Crystal record: Zr4FeAl2O (P-3m1)

Zr4FeAl2O was derived from Ti4FeAl2O (P-3m1; itself a constructed crystal) by replacing Ti by Zr.

We optimised the atoms and lattice with plane-wave PBEsol in VASP, keeping the symmetry. We then ran the hybrid HSE06 (VASP) on the result. For comparison we relaxed it with the machine-learned potential SevenNet-l3i5 and GAM (VASP).

Computing times, on virtual CPUs of a shared Intel Xeon server
Method | k-points | One run
PBEsol (VASP) | 15×15×3 | not given
GAM (VASP) | 15×15×3 | not given
r2SCAN (VASP) | 15×15×3 | not given
HSE06 (VASP) | 12×12×2 | not given
SevenNet-l3i5 | n/a | under 1 s on 1 CPU
PBEsol+DMFT (w2dynamics) | 14×14×2 | 8.2 min on 8 CPUs
One run is the wall time to compute the 8-atom cell from scratch, at fixed geometry with those k-points, plus any analysis of its bands, orbitals and charges, which differs between methods. HSE06 (VASP) takes its exact exchange from every second k-point along each axis. DMFT's k-points and times are for primitive cells, which can have fewer atoms, and one run covers its bands and all the iterations of its loop.

The properties listed below are for a state with no moment on Fe. HSE06 tends to make a metal's bands too wide and its moments too large, so a GGA is often nearer to measurement. GAM is a nonseparable gradient functional of the Minnesota family, made for molecules, including those with transition metals. The density of states is a broadened average over interpolated bands, and can be 20% or more from the value at the Fermi level itself.

The crystal is trigonal (P-3m1). Its primitive cell in POSCAR format:
Zr4FeAl2O
1.0
3.188 0 0
-1.594 2.7609 0
0 0 15.4758
O Al Zr Fe
1 2 4 1
Direct
0 0 0.5
0.3333 0.6667 0.7328
0.6667 0.3333 0.2672
0.3333 0.6667 0.1132
0.6667 0.3333 0.8868
0.3333 0.6667 0.4139
0.6667 0.3333 0.5861
0 0 0

Property | PBEsol | HSE06 | SevenNet-l3i5 | GAM
Formation energy (eV/atom) | −0.787 | n/a | n/a | −0.447
Volume per atom (Å³) | 17.03 | n/a | 17.68 | 17.21
Density of states at E_F (states/eV per atom) | 0.60 | 0.35 | n/a | 0.76

It has no band gap in PBEsol, and the states at the Fermi level are mainly Zr d and Fe d. It has none in HSE06 either. Dynamical mean-field theory (PBEsol+DMFT in w2dynamics; U = 7.2 eV and J = 0.82 eV on Fe d; a static U of 8 eV on O p) describes the paramagnet at 600 K. Such results depend on U and J, and some true Mott insulators stay metals. The paramagnet is a Fermi liquid. It has a mass enhancement of 1.1 and no large unscreened d moment.

At 0 K, SevenNet-l3i5 finds it unstable against strain.